Relaxed structures from a DFT study of the C11b WSi2(110) / 4 atomic planes of rock-salt TiN(001) / C11b WSi2(110) junction

They can include metastable forms and reference structures, such as a clean host or a free molecule. Learned potentials proposed many of the starting structures, and made any amorphous part.

The stack (N48Si120Ti48W60), relaxed in r2SCAN under constraints:
276
Lattice="9.0121 0 0 -2.5571 11.841 0 0 0 43" pbc="T T F"
Si 1.418 0.41 6.5
Si 5.924 0.41 6.5
W 3.648 1.732 6.5
W 8.154 1.732 6.5
Si 1.371 3.053 6.5
Si 5.877 3.053 6.5
Si -0.936 4.357 6.5
Si 3.57 4.357 6.5
W 1.293 5.679 6.5
W 5.799 5.679 6.5
Si -0.983 7 6.5
Si 3.523 7 6.5
Si 1.216 8.304 6.5
Si 5.722 8.304 6.5
W -1.061 9.626 6.5
W 3.445 9.626 6.5
Si 1.168 10.947 6.5
Si 5.675 10.947 6.5
Si 2.548 1.08 8.771
Si 7.054 1.08 8.771
Si 0.241 2.384 8.771
Si 4.747 2.384 8.771
W 2.471 3.705 8.771
W 6.977 3.705 8.771
Si 0.194 5.027 8.771
Si 4.7 5.027 8.771
Si 2.393 6.331 8.771
Si 6.899 6.331 8.771
W 0.116 7.652 8.771
W 4.622 7.652 8.771
Si 2.346 8.974 8.771
Si 6.852 8.974 8.771
Si 0.038 10.278 8.771
Si 4.544 10.278 8.771
W -2.238 11.599 8.771
W 2.268 11.599 8.771
Si 1.425 0.412 11.04
Si 5.928 0.416 11.039
W 3.65 1.729 11.023
W 8.159 1.738 11.035
Si 1.365 3.049 11.027
Si 5.881 3.055 11.042
W 1.282 5.688 11.036
W 5.803 5.681 11.034
Si -0.989 6.992 11.044
Si 3.514 6.998 11.028
Si 1.211 8.302 11.038
Si 5.73 8.308 11.033
W -1.055 9.615 11.038
W 3.444 9.623 11.023
Si 1.158 10.946 11.046
Si 5.676 10.946 11.04
Si -0.926 4.36 11.056
Si 3.573 4.359 11.056
W 2.472 3.736 13.25
Si 2.521 1.092 13.316
Si 7.059 1.083 13.32
Si 0.279 2.391 13.339
Si 4.773 2.377 13.299
W 6.973 3.738 13.319
Si 4.698 5.029 13.319
Si 2.378 6.315 13.314
Si 6.892 6.333 13.344
W 0.102 7.638 13.339
W 4.632 7.642 13.272
Si 2.325 8.982 13.271
Si 6.857 8.97 13.338
Si 4.557 10.299 13.295
W -2.225 11.562 13.281
W 2.266 11.599 13.278
Si 0.208 5.002 13.391
Si 0.03 10.283 13.372
W 3.65 1.716 15.43
W 8.21 1.733 15.45
W 3.431 9.637 15.397
Si 3.561 4.256 15.477
Si 3.489 7.083 15.451
Si 1.234 8.349 15.52
Si 5.628 8.39 15.515
Si 1.412 0.42 15.632
Si 5.968 0.361 15.599
Si 5.884 3.089 15.619
Si -0.927 4.331 15.634
W 5.704 5.723 15.594
Si -0.995 6.91 15.617
Si 1.176 10.975 15.595
Si 5.673 10.985 15.608
W 1.328 5.721 15.714
W -1.062 9.553 15.736
Si 1.444 2.976 16.118
Ti 6.114 1.676 17.816
Ti 6.49 7.559 17.847
Ti 0.323 7.569 17.908
N 1.781 6.047 17.961
N 4.892 6.09 18.009
N -1.062 9.157 18.012
Ti 3.176 1.646 18.067
N 1.657 3.09 18.078
Ti 3.352 4.694 18.114
Ti 3.483 7.73 18.1
Ti 3.493 10.655 18.124
N 1.609 0.214 18.238
Ti 0.041 1.596 18.211
Ti 0.19 4.597 18.161
Ti 6.319 4.556 18.186
N 1.92 9.075 18.204
N 4.985 9.09 18.243
Ti 0.5 10.555 18.228
N 7.548 0.179 18.304
N 7.675 3.105 18.337
N 4.723 3.159 18.315
N -1.165 6.085 18.276
Ti 6.462 10.534 18.261
N 4.603 0.196 18.357
Ti 1.832 6.126 20.121
N 0.273 4.624 20.225
N 3.268 4.63 20.207
Ti 4.849 6.131 20.214
N 0.386 7.589 20.18
N 3.385 7.582 20.193
N 6.394 7.587 20.224
Ti 1.953 9.06 20.231
Ti 1.601 0.214 20.302
Ti 7.574 0.193 20.347
N 0.131 1.654 20.308
N 3.148 1.67 20.326
Ti 1.698 3.12 20.285
Ti 4.702 3.121 20.328
Ti 7.679 3.101 20.347
N 6.263 4.624 20.297
Ti -1.178 6.118 20.285
Ti -1.076 9.04 20.298
Ti 4.928 9.052 20.293
N 0.474 10.542 20.28
N 3.486 10.545 20.295
N 6.487 10.551 20.319
Ti 4.6 0.21 20.376
N 6.144 1.665 20.418
N 1.829 6.105 22.294
Ti 3.373 7.56 22.336
Ti 0.14 1.652 22.427
N 1.71 3.147 22.415
Ti 0.295 4.669 22.365
Ti 3.272 4.65 22.385
Ti 6.275 4.65 22.427
N -1.169 6.116 22.403
N 4.825 6.101 22.385
Ti 0.399 7.578 22.365
Ti 6.372 7.556 22.409
N -1.071 9.061 22.392
N 1.93 9.067 22.417
N 4.943 9.07 22.431
Ti 0.487 10.56 22.418
Ti 6.493 10.572 22.413
N 1.579 0.184 22.486
N 4.588 0.188 22.519
N 7.587 0.181 22.533
Ti 3.124 1.639 22.497
N 4.706 3.141 22.505
N 7.701 3.146 22.487
Ti 3.463 10.551 22.482
Ti 6.142 1.645 22.592
N 0.127 1.686 24.437
N 3.252 4.612 24.397
N 0.299 4.665 24.375
N 0.425 7.591 24.408
N 3.37 7.575 24.355
Ti 1.655 3.213 24.526
Ti -1.08 6.174 24.5
N 6.364 7.556 24.47
Ti -1.047 9.078 24.45
Ti 4.917 9.056 24.484
N 0.431 10.522 24.469
N 3.496 10.537 24.508
Ti 4.487 0.04 24.611
Ti 4.625 3.079 24.595
Ti 7.784 3.175 24.552
N 6.315 4.68 24.633
Ti 4.798 6.125 24.647
Ti 1.923 8.956 24.588
N 3.083 1.68 24.703
N 6.478 10.454 24.7
Ti 7.651 0.202 24.804
N 6.194 1.724 24.751
Ti 1.482 0.211 24.87
Ti 1.859 6.094 24.896
Si 6.531 4.795 26.597
W 6.647 2.049 26.998
W 6.479 10.056 26.977
Si -0.042 0.859 27.095
W 2.271 2.046 27.119
Si -0.109 3.437 27.078
Si 2.091 4.68 27.093
Si 6.563 7.348 27.089
Si 2.006 7.407 27.114
Si -0.255 8.624 27.102
Si 4.242 8.634 27.117
Si 4.413 3.513 27.235
Si -0.211 11.219 27.198
Si 4.184 11.261 27.193
Si 4.486 0.686 27.261
W -0.235 6.036 27.262
W 4.324 6.053 27.283
W 1.986 9.973 27.315
Si 7.767 2.767 29.321
Si 5.388 9.327 29.34
W 3.343 0.127 29.441
W 7.872 0.131 29.373
Si 1.082 1.436 29.369
Si 5.596 1.454 29.398
Si 3.276 2.74 29.393
W 1.002 4.031 29.393
Si 3.202 5.392 29.413
Si 7.696 5.378 29.374
Si 0.916 6.686 29.392
Si 5.453 6.677 29.398
W -1.37 8.048 29.432
W 3.152 8.011 29.435
Si 0.861 9.311 29.418
Si -1.44 10.64 29.374
Si 3.092 10.628 29.441
W 5.503 4.033 29.463
Si -0.049 0.777 31.668
Si 4.46 0.771 31.685
W 2.171 2.088 31.679
W 6.692 2.081 31.677
Si -0.111 3.409 31.657
Si 4.401 3.41 31.656
Si 2.094 4.714 31.671
Si 6.61 4.721 31.685
W -0.184 6.031 31.677
W 4.325 6.04 31.69
Si 2.046 7.353 31.673
Si 6.55 7.357 31.672
Si -0.259 8.664 31.673
Si 4.259 8.664 31.666
W 1.973 9.987 31.689
W 6.472 9.995 31.675
Si -0.313 11.302 31.679
Si 4.206 11.308 31.674
W 3.352 0.117 33.941
W 7.858 0.117 33.941
Si 1.075 1.439 33.941
Si 5.581 1.439 33.941
Si 3.274 2.743 33.941
Si 7.78 2.743 33.941
W 0.998 4.064 33.941
W 5.504 4.064 33.941
Si 3.227 5.386 33.941
Si 7.733 5.386 33.941
Si 0.92 6.69 33.941
Si 5.426 6.69 33.941
W -1.357 8.011 33.941
W 3.149 8.011 33.941
Si 0.873 9.333 33.941
Si 5.379 9.333 33.941
Si -1.435 10.637 33.941
Si 3.071 10.637 33.941
Si -0.055 0.769 36.212
Si 4.451 0.769 36.212
W 2.175 2.091 36.212
W 6.681 2.091 36.212
Si -0.102 3.412 36.212
Si 4.404 3.412 36.212
Si 2.097 4.716 36.212
Si 6.603 4.716 36.212
W -0.18 6.038 36.212
W 4.326 6.038 36.212
Si 2.05 7.359 36.212
Si 6.556 7.359 36.212
Si -0.257 8.663 36.212
Si 4.249 8.663 36.212
W 1.972 9.985 36.212
W 6.478 9.985 36.212
Si -0.305 11.306 36.212
Si 4.202 11.306 36.212

The stack (N48Si120Ti48W60), relaxed in r2SCAN under constraints:
276
Lattice="9.0121 0 0 -2.5571 11.841 0 0 0 43" pbc="T T F"
Si 1.099 0.652 6.5
Si 5.605 0.652 6.5
W 3.329 1.974 6.5
W 7.835 1.974 6.5
Si 1.052 3.295 6.5
Si 5.558 3.295 6.5
Si 3.251 4.599 6.5
Si 7.757 4.599 6.5
W 0.974 5.92 6.5
W 5.481 5.92 6.5
Si -1.302 7.242 6.5
Si 3.204 7.242 6.5
Si 0.897 8.546 6.5
Si 5.403 8.546 6.5
W -1.38 9.868 6.5
W 3.126 9.868 6.5
Si 0.85 11.189 6.5
Si 5.356 11.189 6.5
W 0 0 8.771
W 4.506 0 8.771
Si 2.229 1.322 8.771
Si 6.735 1.322 8.771
Si -0.078 2.625 8.771
Si 4.428 2.625 8.771
W 2.152 3.947 8.771
W 6.658 3.947 8.771
Si -0.125 5.269 8.771
Si 4.381 5.269 8.771
Si 2.074 6.572 8.771
Si 6.58 6.572 8.771
W -0.203 7.894 8.771
W 4.303 7.894 8.771
Si 2.027 9.216 8.771
Si 6.533 9.216 8.771
Si -0.281 10.519 8.771
Si 4.226 10.519 8.771
Si 1.097 0.652 11.043
Si 5.612 0.659 11.034
W 3.329 1.977 11.027
W 7.831 1.965 11.031
Si 1.047 3.29 11.036
Si 5.55 3.289 11.037
Si 3.263 4.6 11.049
W 0.977 5.924 11.019
W 5.472 5.934 11.033
Si -1.31 7.238 11.033
Si 3.209 7.242 11.04
Si 0.907 8.549 11.028
Si 5.408 8.554 11.044
W -1.384 9.866 11.031
W 3.138 9.858 11.036
Si 7.753 4.599 11.052
Si 0.849 11.188 11.058
Si 5.345 11.188 11.054
Si 2.211 1.331 13.299
Si 6.687 1.333 13.35
Si -0.085 2.62 13.318
Si 4.467 2.62 13.346
W 2.15 3.95 13.277
W 6.654 3.985 13.259
Si -0.136 5.248 13.287
Si 2.093 6.565 13.272
Si 6.574 6.571 13.334
W -0.21 7.905 13.268
W 4.319 7.903 13.34
Si 2.042 9.229 13.318
Si 6.538 9.214 13.336
Si -0.279 10.522 13.312
W 1.95 11.807 13.257
W 6.457 11.815 13.311
Si 4.402 5.252 13.38
Si 4.213 10.545 13.388
W 3.325 1.989 15.434
W 0.981 5.911 15.399
W 7.767 1.98 15.462
Si -1.215 7.161 15.499
Si 3.183 7.194 15.522
Si 0.922 8.471 15.462
Si 0.853 11.284 15.487
Si 1.096 0.622 15.598
Si 1.006 3.345 15.593
Si 3.238 4.581 15.558
Si 7.737 4.552 15.55
Si 5.421 8.638 15.611
W -1.305 9.842 15.561
Si 5.346 11.222 15.627
W 3.11 9.809 15.703
W 5.482 5.995 15.752
Si 5.545 0.686 16.112
Si 5.511 3.327 16.109
Ti 0.907 2.004 17.806
Ti 6.992 7.967 17.81
Ti 4.136 7.942 17.885
N 5.378 0.565 18.035
N 5.53 6.368 18.016
N 2.682 9.446 17.995
Ti 3.803 1.973 18.086
N 5.431 3.441 18.055
Ti 0.99 4.874 18.123
Ti 1.008 7.796 18.144
N -0.428 9.393 18.053
Ti 1.103 10.77 18.109
Ti 7.03 2.044 18.152
Ti 3.933 4.993 18.218
Ti 7.069 5.016 18.228
N -0.519 6.441 18.246
N 2.554 6.446 18.213
Ti -1.848 10.933 18.191
Ti 4.266 10.867 18.2
N 2.291 0.487 18.274
N 8.352 0.525 18.294
N -0.516 3.51 18.29
N 2.424 3.491 18.311
N 5.632 9.399 18.305
Ti 5.33 0.532 20.195
N 3.88 1.996 20.234
N 6.894 2.008 20.249
Ti 5.431 3.461 20.237
N 1.078 7.919 20.238
Ti 2.644 9.374 20.204
N 1.206 10.87 20.182
N 4.203 10.876 20.25
Ti 2.319 0.54 20.284
Ti 8.35 0.551 20.316
N 0.877 2 20.341
Ti -0.554 3.477 20.346
Ti 2.422 3.456 20.338
N 0.982 4.974 20.329
N 3.987 4.966 20.257
N 6.989 4.968 20.269
Ti -0.478 6.462 20.282
Ti 2.53 6.458 20.251
Ti 5.544 6.474 20.334
N 4.087 7.912 20.255
N 7.084 7.917 20.319
Ti -0.393 9.37 20.276
Ti 5.64 9.368 20.335
N -1.802 10.873 20.3
N 5.326 0.519 22.344
Ti 1.22 10.903 22.331
N 2.332 0.526 22.424
Ti 3.907 1.99 22.374
Ti 6.864 1.967 22.377
N 5.437 3.488 22.393
Ti 3.974 4.976 22.388
Ti 6.986 4.969 22.406
N 5.531 6.446 22.429
Ti 1.078 7.898 22.36
N -0.363 9.399 22.415
N 2.648 9.395 22.367
Ti -1.794 10.904 22.427
Ti 4.21 10.893 22.386
N 8.326 0.513 22.459
Ti 0.874 1.984 22.496
N -0.56 3.485 22.461
N 2.424 3.481 22.454
Ti 0.992 5.002 22.485
N -0.48 6.442 22.485
N 2.529 6.446 22.459
Ti 4.053 7.899 22.456
Ti 7.093 7.912 22.516
N 5.645 9.389 22.474
N 3.937 2.022 24.415
N 6.874 2.005 24.387
N 1.067 7.942 24.391
N 4.179 10.85 24.402
N 1.239 10.901 24.356
Ti 2.466 0.558 24.535
Ti -0.645 3.508 24.489
Ti 2.528 3.529 24.485
N 3.952 4.96 24.45
N 6.995 4.971 24.474
Ti 5.463 6.312 24.541
Ti -0.296 9.402 24.495
Ti 2.595 9.468 24.513
Ti 8.252 0.486 24.615
Ti 5.441 3.398 24.59
N 4.028 7.925 24.645
Ti 5.559 9.297 24.554
N -1.749 10.92 24.624
N 0.866 1.953 24.66
N 0.968 4.881 24.687
N 7.13 7.974 24.708
Ti -0.429 6.476 24.782
Ti 2.433 6.5 24.839
Ti 5.354 0.519 24.884
Si 0.953 1.825 26.589
Si -1.578 11.032 26.573
W 0.917 4.508 26.922
W -1.459 8.311 26.971
Si 0.787 9.72 27.044
Si 5.458 1.842 27.1
Si 3.176 3.045 27.14
Si 7.692 3.077 27.133
Si 0.86 7.144 27.073
W 3.158 8.333 27.111
Si 2.991 10.964 27.082
W 3.205 0.475 27.225
Si 3.235 5.662 27.184
Si 7.635 5.693 27.168
Si 5.376 6.962 27.227
Si 5.306 9.786 27.201
W 7.775 0.489 27.256
W 5.432 4.408 27.293
Si -0.093 1.118 29.344
Si -0.159 3.753 29.308
W -0.241 6.403 29.345
Si 1.979 7.713 29.346
Si -0.349 9.045 29.293
Si -0.431 11.671 29.336
Si 4.366 1.117 29.369
W 6.603 2.448 29.41
W 2.092 2.485 29.426
Si 4.314 3.746 29.402
Si 2.013 5.071 29.353
Si 6.546 5.063 29.417
W 4.241 6.405 29.417
Si 6.493 7.728 29.37
Si 4.174 9.019 29.371
W 1.897 10.311 29.368
W 6.401 10.306 29.431
Si 4.104 11.669 29.39
Si 0.99 1.788 31.65
Si 3.192 3.099 31.635
Si 7.714 3.098 31.638
Si 7.661 5.742 31.647
Si 0.848 7.053 31.641
W -1.423 8.357 31.65
Si 0.784 9.687 31.63
Si 5.3 9.687 31.629
Si 2.99 10.991 31.643
W 3.27 0.464 31.653
W 7.78 0.476 31.659
Si 5.499 1.789 31.65
W 0.912 4.433 31.653
W 5.429 4.423 31.667
Si 3.141 5.737 31.653
Si 5.358 7.048 31.659
W 3.067 8.365 31.653
Si -1.506 10.998 31.652
Si -0.132 1.124 33.915
Si 4.374 1.124 33.915
W 2.097 2.446 33.915
W 6.603 2.446 33.915
Si -0.18 3.767 33.915
Si 4.326 3.767 33.915
Si 2.019 5.071 33.915
Si 6.525 5.071 33.915
W -0.257 6.393 33.915
W 4.249 6.393 33.915
Si 1.972 7.714 33.915
Si 6.478 7.714 33.915
Si -0.335 9.018 33.915
Si 4.171 9.018 33.915
W 1.894 10.34 33.915
W 6.4 10.34 33.915
Si -0.382 11.661 33.915
Si 4.124 11.661 33.915
W 3.274 0.472 36.186
W 7.78 0.472 36.186
Si 0.998 1.794 36.186
Si 5.504 1.794 36.186
Si 3.196 3.098 36.186
Si 7.702 3.098 36.186
W 0.92 4.419 36.186
W 5.426 4.419 36.186
Si 3.149 5.741 36.186
Si 7.655 5.741 36.186
Si 0.842 7.045 36.186
Si 5.348 7.045 36.186
W -1.435 8.366 36.186
W 3.071 8.366 36.186
Si 0.795 9.688 36.186
Si 5.301 9.688 36.186
Si -1.512 10.992 36.186
Si 2.994 10.992 36.186

The stack (N48Si118Ti48W59), relaxed in r2SCAN under constraints:
273
Lattice="9.0121 0 0 -2.5571 11.841 0 0 0 43" pbc="T T F"
Si 1.099 0.652 6.5
Si 5.605 0.652 6.5
W 3.329 1.974 6.5
W 7.835 1.974 6.5
Si 1.052 3.295 6.5
Si 5.558 3.295 6.5
Si 3.251 4.599 6.5
Si 7.757 4.599 6.5
W 0.974 5.92 6.5
W 5.481 5.92 6.5
Si -1.302 7.242 6.5
Si 3.204 7.242 6.5
Si 0.897 8.546 6.5
Si 5.403 8.546 6.5
W -1.38 9.868 6.5
W 3.126 9.868 6.5
Si 0.85 11.189 6.5
Si 5.356 11.189 6.5
W 0 0 8.771
W 4.506 0 8.771
Si 2.229 1.322 8.771
Si 6.735 1.322 8.771
Si -0.078 2.625 8.771
Si 4.428 2.625 8.771
W 2.152 3.947 8.771
W 6.658 3.947 8.771
Si -0.125 5.269 8.771
Si 4.381 5.269 8.771
Si 2.074 6.572 8.771
Si 6.58 6.572 8.771
W -0.203 7.894 8.771
W 4.303 7.894 8.771
Si 2.027 9.216 8.771
Si 6.533 9.216 8.771
Si -0.281 10.519 8.771
Si 4.226 10.519 8.771
Si 1.104 0.652 11.044
Si 5.608 0.654 11.044
W 3.327 1.976 11.033
W 7.836 1.978 11.039
Si 1.046 3.29 11.03
Si 5.559 3.294 11.042
Si 3.256 4.599 11.038
Si 7.762 4.601 11.048
W 0.966 5.925 11.036
W 5.485 5.919 11.033
Si -1.306 7.236 11.038
Si 3.196 7.241 11.024
Si 0.893 8.546 11.033
Si 5.412 8.552 11.029
W -1.373 9.858 11.042
W 3.127 9.865 11.027
Si 0.841 11.188 11.049
Si 5.36 11.188 11.044
W 4.5 0.003 13.288
Si 2.218 1.316 13.329
Si 6.735 1.32 13.333
Si -0.06 2.627 13.318
Si 4.452 2.615 13.311
W 2.14 3.979 13.275
W 6.653 3.978 13.325
Si 4.386 5.273 13.305
Si 2.06 6.563 13.301
Si 6.574 6.583 13.335
W -0.213 7.876 13.331
W 4.316 7.875 13.267
Si 2.003 9.229 13.272
Si 6.542 9.215 13.337
Si 4.242 10.534 13.299
W -2.543 11.814 13.296
Si -0.125 5.255 13.363
Si -0.288 10.521 13.384
Si 3.169 7.312 15.431
W 3.118 9.858 15.392
W 3.329 1.991 15.458
W 7.888 1.975 15.468
Si 3.285 4.541 15.463
Si 0.918 8.576 15.535
Si 5.32 8.625 15.512
Si 5.654 0.565 15.595
Si 1.088 3.239 15.599
Si 5.565 3.307 15.63
Si 7.703 4.612 15.638
W 5.391 5.982 15.592
Si -1.294 7.148 15.596
Si 0.842 11.222 15.626
Si 5.368 11.216 15.636
Si 1.097 0.677 15.675
W 1.032 5.925 15.701
W -1.371 9.772 15.72
Ti 5.826 1.79 17.82
Ti 6.222 7.658 17.834
Ti 0.033 7.628 17.938
Ti -0.113 4.569 17.983
N 1.459 6.085 17.965
N 4.615 6.177 17.974
Ti 3.241 7.774 18.035
N -1.357 9.243 18.016
Ti 2.845 4.535 18.051
Ti 6.024 4.661 18.149
Ti 2.819 1.644 18.206
Ti -0.222 1.695 18.227
N 1.631 9.126 18.183
N 4.695 9.157 18.207
Ti 0.203 10.601 18.223
Ti 3.207 10.744 18.152
N 1.293 0.27 18.281
N 4.313 0.262 18.332
N 7.257 0.277 18.321
N 1.363 3.14 18.255
N 4.417 3.223 18.316
N 7.55 6.132 18.265
Ti 6.19 10.642 18.269
N 7.367 3.15 18.387
Ti 1.494 6.139 20.141
N 3.089 7.625 20.135
N -0.033 4.671 20.248
N 2.966 4.684 20.218
Ti 4.544 6.169 20.175
N 0.076 7.641 20.152
N 6.103 7.64 20.175
Ti -1.384 9.095 20.217
Ti 1.663 9.113 20.213
Ti 4.321 0.277 20.332
N 2.856 1.728 20.321
Ti 1.393 3.207 20.332
Ti 4.416 3.185 20.283
N 5.963 4.675 20.267
Ti 7.544 6.153 20.251
Ti 4.654 9.116 20.256
N 0.183 10.6 20.302
N 3.19 10.606 20.261
N 6.198 10.615 20.328
Ti 1.287 0.259 20.376
Ti 7.284 0.261 20.378
N -0.16 1.716 20.386
N 5.853 1.727 20.434
Ti 7.408 3.175 20.378
N 1.518 6.163 22.311
N 4.535 6.16 22.333
Ti 0.06 7.628 22.324
Ti 3.079 7.639 22.263
Ti 6.085 7.634 22.342
N 1.616 9.109 22.328
Ti -0.043 4.672 22.425
Ti 2.976 4.702 22.374
Ti 5.989 4.678 22.406
N 7.533 6.158 22.39
N -1.382 9.122 22.378
N 4.641 9.124 22.369
Ti 0.15 10.574 22.425
Ti 3.189 10.615 22.381
Ti 6.192 10.595 22.42
N 1.298 0.229 22.532
N 4.301 0.236 22.494
Ti 2.864 1.726 22.461
N 1.415 3.211 22.493
N 4.419 3.217 22.478
N 7.303 0.245 22.566
Ti -0.123 1.714 22.572
Ti 5.863 1.736 22.606
N 7.429 3.186 22.577
N 0.032 7.627 24.327
N 3.09 7.648 24.293
N 2.913 1.74 24.437
Ti 1.501 6.195 24.426
Ti 4.538 6.196 24.428
Ti 7.53 6.227 24.407
N 6.064 7.61 24.389
Ti 1.636 9.048 24.378
Ti 4.576 9.006 24.426
N 3.136 10.523 24.399
N 6.005 4.734 24.5
Ti 4.36 3.277 24.606
Ti 7.5 3.265 24.627
N -0.038 4.74 24.576
N 2.979 4.821 24.573
N 0.201 10.478 24.605
Ti 7.125 0.064 24.693
Ti 4.263 0.167 24.679
Ti 1.477 0.301 24.659
N 5.822 1.752 24.705
Ti 1.524 3.285 24.655
Ti -1.428 9.094 24.684
N 6.087 10.514 24.693
N -0.029 1.788 24.773
Si 1.661 7.678 26.723
W 5.43 1.775 26.825
Si 5.455 4.398 26.917
W 3.068 5.578 26.898
W 0.581 9.945 26.889
Si 2.994 10.906 26.926
Si 3.104 0.648 27.016
W 0.834 1.861 26.973
Si 3.147 3.068 27.025
W 5.304 9.921 26.968
Si 0.821 4.396 27.094
Si 4.517 7.611 27.08
Si -1.516 8.369 27.05
Si -1.607 11.161 27.12
Si 7.669 0.624 27.174
Si 6.525 5.181 28.904
Si 6.522 2.573 29.093
Si 4.32 1.199 29.218
Si -0.223 1.286 29.242
Si 2.005 2.548 29.236
W 4.222 3.808 29.219
Si 1.957 5.179 29.199
Si 4.208 6.382 29.207
Si -0.369 6.468 29.208
W 1.852 7.784 29.206
W 6.374 7.799 29.194
Si -0.4 9.118 29.165
Si 4.063 9.127 29.152
Si 1.784 10.416 29.167
Si 6.302 10.434 29.247
W 3.999 11.736 29.242
W -0.255 3.874 29.27
W -0.478 11.775 29.254
Si 5.354 4.503 31.43
Si 3.183 0.565 31.498
Si 7.675 0.564 31.481
W 0.898 1.878 31.492
W 5.412 1.874 31.476
Si 3.134 3.2 31.478
Si 7.614 3.211 31.475
Si 0.818 4.513 31.464
W 3.057 5.825 31.472
W 7.554 5.834 31.491
Si 0.764 7.139 31.452
Si 5.281 7.125 31.466
Si -1.533 8.443 31.453
Si 2.975 8.439 31.463
W 0.694 9.774 31.47
W 5.197 9.758 31.465
Si -1.586 11.091 31.494
Si 2.913 11.08 31.49
Si -0.203 1.223 33.74
Si 4.303 1.223 33.74
Si 1.996 2.527 33.74
Si 6.502 2.527 33.74
W -0.28 3.849 33.74
W 4.226 3.849 33.74
Si 1.949 5.17 33.74
Si 6.455 5.17 33.74
Si -0.358 6.474 33.74
Si 4.148 6.474 33.74
W 1.871 7.796 33.74
W 6.377 7.796 33.74
Si -0.405 9.117 33.74
Si 4.101 9.117 33.74
Si 1.793 10.421 33.74
Si 6.3 10.421 33.74
W -0.483 11.743 33.74
W 4.023 11.743 33.74
Si 3.173 0.554 36.011
Si 7.679 0.554 36.011
W 0.897 1.875 36.011
W 5.403 1.875 36.011
Si 3.126 3.197 36.011
Si 7.632 3.197 36.011
Si 0.819 4.501 36.011
Si 5.325 4.501 36.011
W 3.048 5.822 36.011
W 7.555 5.822 36.011
Si 0.772 7.144 36.011
Si 5.278 7.144 36.011
Si -1.535 8.448 36.011
Si 2.971 8.448 36.011
W 0.694 9.769 36.011
W 5.2 9.769 36.011
Si -1.583 11.091 36.011
Si 2.924 11.091 36.011
